Relaxed structures from a DFT study of the Rh2Si-terminated MnP-type RhSi(101) / 7 atomic planes of Ta-terminated rock-salt TaN(111) / Rh2Si-terminated MnP-type RhSi(101) junction

They can include metastable forms and reference structures, such as a clean host or a free molecule. Learned potentials proposed many of the starting structures, and made any amorphous part.

The stack (N36Rh96Si96Ta48), relaxed in r2SCAN under constraints:
276
Lattice="6.1923 0 0 0 16.6533 0 0 0 47" pbc="T T F"
Rh 1.548 1.745 6.519
Rh 4.644 1.745 6.519
Rh 0 5.883 6.5
Rh 3.096 5.883 6.5
Rh 1.548 10.072 6.519
Rh 4.644 10.072 6.519
Rh 0 14.21 6.5
Rh 3.096 14.21 6.5
Si 0 8.261 6.755
Si 3.096 8.261 6.755
Si 0 16.588 6.755
Si 3.096 16.588 6.755
Si 0 3.55 7.233
Si 3.096 3.55 7.233
Si 0 11.877 7.233
Si 3.096 11.877 7.233
Si 1.548 5.419 8.291
Si 4.644 5.419 8.291
Si 1.548 13.746 8.291
Si 4.644 13.746 8.291
Si 1.548 0.708 8.769
Si 4.644 0.708 8.769
Si 1.548 9.034 8.769
Si 4.644 9.034 8.769
Rh 1.548 3.086 9.024
Rh 4.644 3.086 9.024
Rh 0 7.224 9.005
Rh 3.096 7.224 9.005
Rh 1.548 11.412 9.024
Rh 4.644 11.412 9.024
Rh 0 15.55 9.005
Rh 3.096 15.55 9.005
Rh 0 1.146 10.706
Rh 3.096 1.146 10.706
Rh 1.548 5.334 10.725
Rh 4.644 5.334 10.725
Rh 0 9.472 10.706
Rh 3.096 9.472 10.706
Rh 1.548 13.661 10.725
Rh 4.644 13.661 10.725
Si 0 3.524 10.961
Si 3.096 3.524 10.961
Si 0 11.85 10.961
Si 3.096 11.85 10.961
Si 0 7.139 11.439
Si 3.096 7.139 11.439
Si 0 15.466 11.439
Si 3.096 15.466 11.439
Si 1.548 0.679 12.479
Si 4.644 0.675 12.488
Si 1.548 9.017 12.48
Si 4.644 9.007 12.515
Si 1.548 4.293 13.022
Si 1.548 12.624 13.003
Si 4.643 12.632 13.003
Si 4.645 4.304 13.053
Rh 3.102 2.48 13.192
Rh 6.186 2.48 13.192
Rh 1.547 6.667 13.173
Rh 4.644 6.679 13.222
Rh 3.11 10.81 13.216
Rh 6.178 10.811 13.214
Rh 1.548 15.004 13.232
Rh 4.644 15.004 13.232
Rh 1.549 0.626 14.911
Rh 4.644 0.605 14.921
Rh 0.02 4.759 14.911
Rh 3.077 4.76 14.909
Rh 1.547 8.928 14.87
Rh 0.001 13.071 14.928
Rh 3.096 13.07 14.928
Rh 4.644 8.854 14.985
Si 0.07 7.1 15.064
Si 3.024 7.1 15.064
Si 0.007 15.464 15.152
Si 3.09 15.462 15.153
Si 0.002 2.43 15.576
Si 3.095 2.431 15.574
Si 3.099 10.758 15.625
Si 6.188 10.759 15.618
Rh 4.639 6.315 16.808
Si 1.546 12.559 16.856
Si 4.646 12.681 16.91
Rh 1.546 6.965 17.081
Si 4.645 16.241 17.244
Si 1.551 16.341 17.216
Si 3.272 4.2 17.343
Si 6.012 4.2 17.345
Rh 4.641 1.992 17.42
Rh 1.551 2.057 17.414
Rh 1.542 10.225 17.366
Rh 4.649 10.305 17.411
Rh 0.095 14.425 17.42
Rh 3.003 14.421 17.419
Si 3.34 8.294 17.594
Si 5.934 8.282 17.591
Ta 3.108 6.088 19.34
Ta 6.172 6.086 19.35
Ta 3.097 11.87 19.269
Ta 6.183 11.858 19.277
Ta 0.004 0.586 19.374
Ta 3.095 0.589 19.375
Ta 1.545 3.621 19.503
Ta 4.641 3.425 19.629
Ta 4.647 14.404 19.576
Ta 1.535 8.784 19.652
Ta 1.549 14.404 19.659
Ta 4.638 8.818 19.823
N 0.057 10.021 20.626
N 4.645 1.272 20.741
N 3.098 4.445 20.747
N 3.027 9.984 20.65
N 1.551 12.399 20.736
N 4.628 12.414 20.747
N 3.126 15.496 20.671
N 6.174 15.509 20.674
N 1.552 1.083 20.842
N 6.181 4.424 20.762
N 1.543 6.848 20.795
N 4.638 6.842 20.793
Ta 0.065 2.384 21.698
Ta 3.035 2.389 21.709
Ta 0.001 13.483 21.832
Ta 3.085 7.947 21.918
Ta 6.187 7.964 21.905
Ta 3.074 13.497 21.855
Ta 4.644 10.572 22.022
Ta 1.55 5.023 22.136
Ta 1.544 10.571 22.074
Ta 1.565 16.071 22.129
Ta 4.645 16.093 22.125
Ta 4.628 5.064 22.158
N 0.002 0.599 23.123
N 3.105 0.642 23.091
N 3.098 11.709 23.147
N 6.191 11.743 23.101
N 1.539 2.973 23.214
N 4.658 2.978 23.179
N 0.005 6.179 23.232
N 3.078 6.174 23.267
N 1.542 8.553 23.322
N 1.544 14.062 23.344
N 4.638 14.096 23.299
N 4.631 8.509 23.355
Ta 3.108 4.088 24.288
Ta 6.186 4.129 24.31
Ta 3.092 9.712 24.32
Ta 6.171 9.734 24.317
Ta 3.091 15.233 24.424
Ta 6.191 15.234 24.372
Ta 1.549 1.188 24.541
Ta 4.651 1.205 24.529
Ta 1.542 12.322 24.614
Ta 4.661 12.308 24.591
Ta 1.479 6.768 24.749
Ta 4.701 6.763 24.737
N 6.184 8.069 25.603
N 0.001 2.303 25.651
N 3.098 2.309 25.653
N 1.555 4.727 25.684
N 4.638 4.706 25.699
N 3.091 7.88 25.705
N 3.107 13.391 25.698
N 6.185 13.406 25.709
N 1.562 10.297 25.772
N 4.61 10.309 25.775
N 1.486 15.783 25.82
N 4.708 15.821 25.795
Ta 3.097 0.334 26.623
Ta 0.009 0.368 26.794
Ta 3.095 5.726 26.817
Ta 6.186 11.401 26.787
Ta 6.191 5.53 26.943
Ta 3.089 11.401 26.87
Ta 1.564 3.065 27.096
Ta 4.628 3.064 27.106
Ta 1.539 8.566 27.072
Ta 4.641 8.563 27.07
Ta 1.552 13.947 27.169
Ta 4.638 13.935 27.176
Si 1.802 0.869 28.854
Si 4.396 0.857 28.851
Rh 6.185 7.095 29.031
Rh 3.095 7.159 29.026
Rh 1.448 11.379 29.025
Rh 4.733 11.383 29.026
Rh 3.087 15.5 29.034
Si 1.724 4.952 29.101
Si 4.464 4.951 29.103
Rh 0.001 15.579 29.079
Si 6.185 9.463 29.23
Si 3.091 9.563 29.202
Rh 6.19 2.186 29.365
Si 3.09 13.124 29.535
Rh 3.097 2.837 29.638
Si 6.19 13.246 29.589
Si 1.547 15.046 30.828
Si 4.636 15.046 30.821
Si 1.541 6.721 30.869
Si 4.641 6.72 30.871
Si 1.537 10.34 31.294
Si 4.645 10.342 31.292
Si 1.474 2.051 31.382
Si 4.711 2.05 31.382
Rh 3.092 0.296 31.46
Rh 1.524 4.391 31.534
Rh 4.658 4.391 31.536
Rh 3.092 8.546 31.524
Rh 6.187 8.525 31.535
Rh 1.543 12.733 31.518
Rh 4.64 12.734 31.518
Rh 6.188 0.222 31.576
Rh 3.092 2.472 33.224
Rh 3.092 10.8 33.214
Rh 6.188 10.8 33.213
Rh 1.558 14.993 33.231
Rh 4.626 14.994 33.23
Rh 6.189 2.483 33.272
Rh 1.55 6.671 33.253
Rh 4.634 6.671 33.254
Si 3.091 4.847 33.393
Si 6.188 4.858 33.424
Si 3.092 13.173 33.442
Si 6.187 13.18 33.442
Si 3.092 0.144 33.931
Si 6.188 0.134 33.965
Si 3.092 8.476 33.958
Si 6.188 8.472 33.967
Si 1.544 2.012 35.006
Si 4.64 2.012 35.006
Si 1.544 10.339 35.006
Si 4.64 10.339 35.006
Si 1.544 5.628 35.485
Si 4.64 5.628 35.485
Si 1.544 13.954 35.485
Si 4.64 13.954 35.485
Rh 3.092 3.817 35.721
Rh 6.188 3.817 35.721
Rh 1.544 8.006 35.74
Rh 4.64 8.006 35.74
Rh 3.092 12.144 35.721
Rh 6.188 12.144 35.721
Rh 1.544 16.332 35.74
Rh 4.64 16.332 35.74
Rh 1.544 1.928 37.441
Rh 4.64 1.928 37.441
Rh 3.092 6.066 37.422
Rh 6.188 6.066 37.422
Rh 1.544 10.255 37.441
Rh 4.64 10.255 37.441
Rh 3.092 14.393 37.422
Rh 6.188 14.393 37.422
Si 3.092 0.117 37.677
Si 6.188 0.117 37.677
Si 3.092 8.444 37.677
Si 6.188 8.444 37.677
Si 3.092 3.733 38.155
Si 6.188 3.733 38.155
Si 3.092 12.059 38.155
Si 6.188 12.059 38.155
Si 1.544 5.602 39.212
Si 4.64 5.602 39.212
Si 1.544 13.928 39.212
Si 4.64 13.928 39.212
Si 1.544 0.89 39.691
Si 4.64 0.89 39.691
Si 1.544 9.217 39.691
Si 4.64 9.217 39.691
Rh 1.544 3.268 39.946
Rh 4.64 3.268 39.946
Rh 3.092 7.406 39.927
Rh 6.188 7.406 39.927
Rh 1.544 11.595 39.946
Rh 4.64 11.595 39.946
Rh 3.092 15.733 39.927
Rh 6.188 15.733 39.927

The stack (N36Rh96Si96Ta48), relaxed in r2SCAN under constraints:
276
Lattice="6.1923 0 0 0 16.6533 0 0 0 47" pbc="T T F"
Rh 1.548 1.745 6.519
Rh 4.644 1.745 6.519
Rh 0 5.883 6.5
Rh 3.096 5.883 6.5
Rh 1.548 10.072 6.519
Rh 4.644 10.072 6.519
Rh 0 14.21 6.5
Rh 3.096 14.21 6.5
Si 0 8.261 6.755
Si 3.096 8.261 6.755
Si 0 16.588 6.755
Si 3.096 16.588 6.755
Si 0 3.55 7.233
Si 3.096 3.55 7.233
Si 0 11.877 7.233
Si 3.096 11.877 7.233
Si 1.548 5.419 8.291
Si 4.644 5.419 8.291
Si 1.548 13.746 8.291
Si 4.644 13.746 8.291
Si 1.548 0.708 8.769
Si 4.644 0.708 8.769
Si 1.548 9.034 8.769
Si 4.644 9.034 8.769
Rh 1.548 3.086 9.024
Rh 4.644 3.086 9.024
Rh 0 7.224 9.005
Rh 3.096 7.224 9.005
Rh 1.548 11.412 9.024
Rh 4.644 11.412 9.024
Rh 0 15.55 9.005
Rh 3.096 15.55 9.005
Rh 0 1.146 10.706
Rh 3.096 1.146 10.706
Rh 1.548 5.334 10.725
Rh 4.644 5.334 10.725
Rh 0 9.472 10.706
Rh 3.096 9.472 10.706
Rh 1.548 13.661 10.725
Rh 4.644 13.661 10.725
Si 0 3.524 10.961
Si 3.096 3.524 10.961
Si 0 11.85 10.961
Si 3.096 11.85 10.961
Si 0 7.139 11.439
Si 3.096 7.139 11.439
Si 0 15.466 11.439
Si 3.096 15.466 11.439
Si 1.548 0.679 12.512
Si 4.644 0.688 12.48
Si 1.548 9.005 12.489
Si 4.644 9.008 12.481
Si 1.548 4.307 12.997
Si 4.644 4.3 12.998
Si 4.644 12.621 13.026
Si 1.548 12.63 13.055
Rh 0.013 2.484 13.21
Rh 3.082 2.484 13.21
Rh 1.548 6.683 13.232
Rh 4.644 6.683 13.233
Rh 0.005 10.808 13.195
Rh 3.09 10.809 13.195
Rh 1.548 15.004 13.219
Rh 4.644 14.992 13.173
Rh 4.645 0.592 14.869
Rh 0 4.751 14.914
Rh 3.095 4.751 14.914
Rh 1.547 8.94 14.925
Rh 4.643 8.96 14.917
Rh 3.115 13.084 14.919
Rh 6.175 13.084 14.918
Rh 1.548 0.525 14.98
Si 3.161 15.422 15.062
Si 6.128 15.422 15.062
Si 3.102 7.145 15.152
Si 6.185 7.145 15.152
Si 0.004 2.436 15.609
Si 3.093 2.436 15.609
Si 3.095 10.762 15.581
Si 6.191 10.762 15.581
Si 4.644 4.239 16.827
Rh 1.546 14.628 16.827
Si 1.547 4.357 16.883
Rh 4.645 15.247 17.073
Si 1.546 7.925 17.25
Si 4.643 8.023 17.228
Rh 4.645 1.907 17.346
Rh 1.549 1.972 17.391
Rh 3.19 6.096 17.406
Rh 6.095 6.096 17.406
Rh 1.546 10.328 17.431
Rh 4.643 10.396 17.425
Si 0.165 12.522 17.367
Si 2.929 12.522 17.367
Si 0.246 16.599 17.572
Si 2.851 16.598 17.57
Ta 0.005 3.546 19.226
Ta 3.092 3.546 19.226
Ta 3.097 8.969 19.39
Ta 6.186 8.972 19.391
Ta 0.013 14.415 19.367
Ta 3.083 14.416 19.368
Ta 4.645 11.958 19.54
Ta 4.645 0.458 19.606
Ta 1.547 6.126 19.56
Ta 4.643 6.117 19.644
Ta 1.549 11.771 19.652
Ta 1.549 0.495 19.8
N 3.172 1.691 20.57
N 6.121 1.692 20.569
N 1.55 4.095 20.693
N 4.646 4.062 20.68
N 0.022 7.207 20.669
N 3.066 7.204 20.67
N 4.638 9.468 20.849
N 1.543 9.675 20.759
N 0.012 12.781 20.807
N 3.093 12.783 20.807
N 1.55 15.188 20.801
N 4.646 15.209 20.807
Ta 3.117 5.165 21.76
Ta 6.177 5.165 21.759
Ta 3.161 10.754 21.763
Ta 6.112 10.754 21.764
Ta 1.55 2.286 21.934
Ta 0.003 16.311 21.914
Ta 3.094 16.313 21.914
Ta 4.648 2.225 22.013
Ta 1.539 7.826 22.114
Ta 4.636 7.79 22.106
Ta 1.555 13.404 22.223
Ta 4.652 13.359 22.203
N 3.114 3.389 23.088
N 6.181 3.388 23.088
N 3.087 8.971 23.14
N 6.186 8.974 23.139
N 4.649 5.748 23.239
N 1.552 5.787 23.193
N 1.541 11.363 23.249
N 3.119 14.549 23.231
N 6.183 14.549 23.23
N 4.646 0.241 23.341
N 4.635 11.355 23.282
N 1.55 0.11 23.41
Ta 0.049 1.402 24.275
Ta 3.052 1.403 24.275
Ta 3.107 6.911 24.291
Ta 6.191 6.911 24.29
Ta 3.084 12.491 24.437
Ta 6.182 12.49 24.436
Ta 1.552 4.024 24.527
Ta 4.649 4.046 24.581
Ta 4.637 9.543 24.574
Ta 1.542 9.567 24.572
Ta 1.555 15.096 24.713
Ta 4.651 15.12 24.724
N 4.647 2 25.649
N 0.014 5.178 25.631
N 3.088 5.178 25.632
N 1.549 1.988 25.711
N 4.645 7.536 25.699
N 1.551 7.557 25.674
N 3.102 10.62 25.651
N 6.177 10.622 25.65
N 0.014 16.259 25.764
N 3.089 16.259 25.765
N 1.542 12.99 25.915
N 4.638 13.006 25.896
Ta 3.109 3.111 26.642
Ta 6.188 3.11 26.646
Ta 3.099 8.577 26.786
Ta 6.191 8.58 26.776
Ta 0 14.236 26.864
Ta 3.102 14.236 26.863
Ta 4.646 0.419 27.117
Ta 1.549 5.85 27.104
Ta 4.646 5.849 27.11
Ta 4.643 11.098 27.133
Ta 1.548 11.154 27.086
Ta 1.549 0.404 27.203
Si 0.112 1.927 28.93
Si 2.985 1.932 28.926
Rh 6.188 4.348 28.974
Rh 3.098 4.352 28.973
Rh 1.534 8.385 28.988
Rh 4.657 8.397 28.991
Si 4.639 14.422 29.028
Si 1.553 14.643 29.043
Rh 0.082 12.564 29.07
Rh 3.01 12.557 29.067
Si 0.003 10.226 29.254
Si 3.09 10.212 29.251
Rh 3.245 16.311 29.341
Rh 6.046 16.302 29.335
Si 3.1 6.623 29.571
Si 6.186 6.61 29.587
Si 1.548 4.67 30.759
Si 4.642 4.673 30.76
Si 4.642 12.896 30.894
Si 1.549 12.967 30.922
Si 4.646 0.876 31.138
Si 1.548 0.926 31.22
Si 1.546 9.354 31.293
Si 4.645 9.368 31.3
Rh 3.103 2.763 31.357
Rh 6.186 2.763 31.358
Rh 1.549 6.984 31.499
Rh 4.641 6.991 31.5
Rh 3.085 11.15 31.554
Rh 0.01 11.153 31.556
Rh 4.645 15.211 31.586
Rh 1.549 15.279 31.563
Rh 3.11 0.577 33.178
Rh 6.178 0.576 33.178
Rh 1.547 4.667 33.168
Rh 4.643 4.667 33.168
Rh 0.001 8.874 33.201
Rh 3.095 8.874 33.201
Rh 1.549 13.012 33.267
Rh 4.643 12.991 33.268
Si 3.096 6.494 33.416
Si 6.191 6.494 33.416
Si 3.101 14.84 33.414
Si 6.187 14.839 33.414
Si -0.001 2.88 33.877
Si 3.097 2.88 33.877
Si 0 11.195 33.963
Si 3.096 11.194 33.962
Si 1.548 1.008 34.976
Si 4.644 1.008 34.976
Si 1.548 9.335 34.976
Si 4.644 9.335 34.976
Si 1.548 5.72 35.454
Si 4.644 5.72 35.454
Si 1.548 14.046 35.454
Si 4.644 14.046 35.454
Rh 1.548 3.341 35.709
Rh 4.644 3.341 35.709
Rh 0 7.53 35.69
Rh 3.096 7.53 35.69
Rh 1.548 11.668 35.709
Rh 4.644 11.668 35.709
Rh 0 15.857 35.69
Rh 3.096 15.857 35.69
Rh 1.548 1.093 37.41
Rh 4.644 1.093 37.41
Rh 0 5.281 37.391
Rh 3.096 5.281 37.391
Rh 1.548 9.419 37.41
Rh 4.644 9.419 37.41
Rh 0 13.608 37.391
Rh 3.096 13.608 37.391
Si 0 2.903 37.646
Si 3.096 2.903 37.646
Si 0 11.23 37.646
Si 3.096 11.23 37.646
Si 0 7.615 38.125
Si 3.096 7.615 38.125
Si 0 15.941 38.125
Si 3.096 15.941 38.125
Si 1.548 5.746 39.182
Si 4.644 5.746 39.182
Si 1.548 14.072 39.182
Si 4.644 14.072 39.182
Si 1.548 2.131 39.66
Si 4.644 2.131 39.66
Si 1.548 10.457 39.66
Si 4.644 10.457 39.66
Rh 0 3.941 39.896
Rh 3.096 3.941 39.896
Rh 1.548 8.079 39.915
Rh 4.644 8.079 39.915
Rh 0 12.268 39.896
Rh 3.096 12.268 39.896
Rh 1.548 16.406 39.915
Rh 4.644 16.406 39.915

The stack (N36Rh96Si96Ta48), relaxed in r2SCAN under constraints:
276
Lattice="6.1923 0 0 0 16.6533 0 0 0 47" pbc="T T F"
Rh 1.548 1.745 6.519
Rh 4.644 1.745 6.519
Rh 0 5.883 6.5
Rh 3.096 5.883 6.5
Rh 1.548 10.072 6.519
Rh 4.644 10.072 6.519
Rh 0 14.21 6.5
Rh 3.096 14.21 6.5
Si 0 8.261 6.755
Si 3.096 8.261 6.755
Si 0 16.588 6.755
Si 3.096 16.588 6.755
Si 0 3.55 7.233
Si 3.096 3.55 7.233
Si 0 11.877 7.233
Si 3.096 11.877 7.233
Si 1.548 5.419 8.291
Si 4.644 5.419 8.291
Si 1.548 13.746 8.291
Si 4.644 13.746 8.291
Si 1.548 0.708 8.769
Si 4.644 0.708 8.769
Si 1.548 9.034 8.769
Si 4.644 9.034 8.769
Rh 1.548 3.086 9.024
Rh 4.644 3.086 9.024
Rh 0 7.224 9.005
Rh 3.096 7.224 9.005
Rh 1.548 11.412 9.024
Rh 4.644 11.412 9.024
Rh 0 15.55 9.005
Rh 3.096 15.55 9.005
Rh 0 1.146 10.706
Rh 3.096 1.146 10.706
Rh 1.548 5.334 10.725
Rh 4.644 5.334 10.725
Rh 0 9.472 10.706
Rh 3.096 9.472 10.706
Rh 1.548 13.661 10.725
Rh 4.644 13.661 10.725
Si 0 3.524 10.961
Si 3.096 3.524 10.961
Si 0 11.85 10.961
Si 3.096 11.85 10.961
Si 0 7.139 11.439
Si 3.096 7.139 11.439
Si 0 15.466 11.439
Si 3.096 15.466 11.439
Si 1.548 0.689 12.481
Si 4.644 0.68 12.512
Si 1.548 9.008 12.482
Si 4.644 9.004 12.49
Si 1.548 4.3 12.998
Si 4.644 4.307 12.996
Si 1.548 12.62 13.023
Si 4.645 12.629 13.054
Rh 3.11 2.483 13.212
Rh 6.178 2.483 13.212
Rh 1.548 6.683 13.233
Rh 4.644 6.683 13.232
Rh 3.102 10.807 13.195
Rh 6.186 10.807 13.196
Rh 1.547 14.993 13.171
Rh 4.645 15.004 13.218
Rh 1.548 0.593 14.873
Rh 3.098 4.751 14.913
Rh 6.191 4.752 14.912
Rh 4.643 8.939 14.929
Rh 1.547 8.958 14.919
Rh 0.02 13.086 14.917
Rh 3.079 13.085 14.912
Rh 4.645 0.52 14.989
Si 0.065 15.421 15.054
Si 3.03 15.421 15.053
Si 0.005 7.144 15.154
Si 3.09 7.144 15.154
Si 3.1 2.439 15.61
Si 6.189 2.44 15.609
Si -0.001 10.762 15.583
Si 3.094 10.764 15.58
Si 1.549 4.242 16.825
Rh 4.637 14.631 16.822
Si 4.644 4.349 16.883
Rh 1.548 15.24 17.063
Si 1.547 8.018 17.233
Rh 1.548 1.915 17.347
Si 4.643 7.931 17.259
Rh 4.646 1.974 17.391
Rh 0.088 6.085 17.409
Rh 3.008 6.087 17.41
Rh 4.639 10.338 17.435
Rh 1.551 10.397 17.425
Si 3.259 12.529 17.357
Si 6.023 12.527 17.359
Si 3.333 16.605 17.547
Si 5.95 16.6 17.544
Ta 3.102 3.543 19.254
Ta 6.189 3.546 19.254
Ta 0.003 8.973 19.385
Ta 3.088 8.971 19.388
Ta 3.113 14.439 19.358
Ta 6.172 14.439 19.36
Ta 1.546 11.963 19.528
Ta 1.541 0.463 19.59
Ta 1.547 6.12 19.644
Ta 4.645 6.123 19.571
Ta 4.643 11.788 19.653
Ta 4.641 0.523 19.775
N 0.078 1.68 20.582
N 3.026 1.689 20.566
N 6.17 7.209 20.644
N 1.548 4.078 20.695
N 4.649 4.082 20.697
N 3.119 7.203 20.651
N 4.642 9.611 20.784
N 3.098 12.786 20.783
N 6.189 12.783 20.789
N 1.542 15.243 20.791
N 4.639 15.25 20.796
N 1.544 9.462 20.86
Ta 0.003 5.155 21.782
Ta 3.097 5.157 21.772
Ta 0.047 10.741 21.761
Ta 3.037 10.743 21.754
Ta 0.006 16.364 21.933
Ta 3.071 16.368 21.926
Ta 1.567 2.185 22.029
Ta 4.647 2.177 21.984
Ta 1.543 7.77 22.086
Ta 4.651 7.809 22.08
Ta 1.549 13.384 22.154
Ta 4.638 13.428 22.174
N 0.006 3.31 23.091
N 3.107 3.319 23.091
N 0.002 8.942 23.195
N 3.096 8.939 23.179
N 1.546 11.353 23.246
N 4.64 11.361 23.215
N 0.009 14.568 23.193
N 3.085 14.597 23.167
N 1.554 5.651 23.274
N 4.642 5.671 23.254
N 1.535 0.333 23.388
N 4.641 0.336 23.39
Ta 0.002 6.854 24.23
Ta 3.101 6.88 24.224
Ta 3.099 12.507 24.354
Ta 6.185 12.481 24.357
Ta 0 1.462 24.533
Ta 3.075 1.461 24.49
Ta 1.564 3.922 24.572
Ta 4.649 3.915 24.558
Ta 4.638 15.109 24.646
Ta 1.594 9.583 24.662
Ta 4.606 9.589 24.65
Ta 1.553 15.102 24.661
N 1.553 7.512 25.581
N 4.644 7.521 25.574
N 3.1 10.827 25.62
N 0.002 5.039 25.652
N 3.105 5.045 25.662
N 0.001 10.72 25.679
N 0 16.189 25.706
N 3.096 16.205 25.707
N 1.531 13.09 25.776
N 4.659 13.084 25.785
N 1.601 1.964 25.97
N 4.582 1.976 25.953
Ta 0.003 8.553 26.66
Ta 0.005 3.147 26.829
Ta 3.098 8.366 26.797
Ta 3.098 14.15 26.818
Ta 0 14.132 26.879
Ta 3.102 3.176 26.965
Ta 1.537 5.88 27.047
Ta 4.656 5.881 27.044
Ta 1.555 11.35 27.117
Ta 4.645 11.349 27.12
Ta 1.543 0.059 27.155
Ta 4.649 0.058 27.15
Si 1.426 7.896 28.9
Si 4.772 7.898 28.898
Rh 0.005 9.921 29.031
Rh 1.619 14.078 29.049
Rh 4.575 14.079 29.049
Rh 0.004 1.672 29.073
Rh 3.094 1.685 29.093
Si 1.351 3.839 29.105
Si 4.842 3.834 29.105
Rh 3.096 9.806 29.063
Rh 3.102 5.444 29.259
Si 0 15.909 29.285
Si 3.097 15.978 29.302
Si 0.002 12.29 29.515
Si 3.097 12.191 29.572
Rh 0.005 6.034 29.671
Si 1.544 10.378 30.826
Si 4.652 10.378 30.824
Si 1.551 2.048 30.903
Si 4.643 2.045 30.902
Si 1.692 6.689 31.318
Si 4.499 6.686 31.312
Si 1.554 15.084 31.332
Si 4.641 15.084 31.332
Rh 0 8.457 31.442
Rh 1.547 12.691 31.517
Rh 4.649 12.69 31.515
Rh 0.001 0.234 31.564
Rh 3.097 0.241 31.582
Rh 1.575 4.36 31.574
Rh 4.624 4.358 31.572
Rh 3.099 8.565 31.59
Rh 0 6.309 33.222
Rh 1.52 10.425 33.236
Rh 4.675 10.426 33.235
Rh 0.001 14.614 33.23
Rh 3.098 14.608 33.233
Rh 1.538 2.097 33.283
Rh 4.657 2.097 33.282
Rh 3.098 6.289 33.271
Si 0.002 3.932 33.42
Si 3.098 12.228 33.445
Si 3.098 3.906 33.454
Si 0.001 12.252 33.45
Si 0.001 8.613 33.924
Si 0.002 0.286 33.986
Si 3.098 0.289 33.994
Si 3.098 8.642 33.976
Si 1.55 6.751 35.018
Si 4.646 6.751 35.018
Si 1.55 15.078 35.018
Si 4.646 15.078 35.018
Si 1.55 3.136 35.497
Si 4.646 3.136 35.497
Si 1.55 11.462 35.497
Si 4.646 11.462 35.497
Rh 0.002 4.946 35.733
Rh 3.098 4.946 35.733
Rh 0.002 13.273 35.733
Rh 3.098 13.273 35.733
Rh 1.55 0.758 35.752
Rh 4.646 0.758 35.752
Rh 1.55 9.084 35.752
Rh 4.646 9.084 35.752
Rh 0.002 2.698 37.434
Rh 3.098 2.698 37.434
Rh 0.002 11.024 37.434
Rh 3.098 11.024 37.434
Rh 1.55 6.836 37.453
Rh 4.646 6.836 37.453
Rh 1.55 15.162 37.453
Rh 4.646 15.162 37.453
Si 0.002 0.32 37.689
Si 3.098 0.32 37.689
Si 0.002 8.646 37.689
Si 3.098 8.646 37.689
Si 0.002 5.031 38.167
Si 3.098 5.031 38.167
Si 0.002 13.358 38.167
Si 3.098 13.358 38.167
Si 1.55 3.162 39.224
Si 4.646 3.162 39.224
Si 1.55 11.489 39.224
Si 4.646 11.489 39.224
Si 1.55 7.873 39.703
Si 4.646 7.873 39.703
Si 1.55 16.2 39.703
Si 4.646 16.2 39.703
Rh 0.002 1.357 39.939
Rh 3.098 1.357 39.939
Rh 0.002 9.684 39.939
Rh 3.098 9.684 39.939
Rh 1.55 5.495 39.958
Rh 4.646 5.495 39.958
Rh 1.55 13.822 39.958
Rh 4.646 13.822 39.958
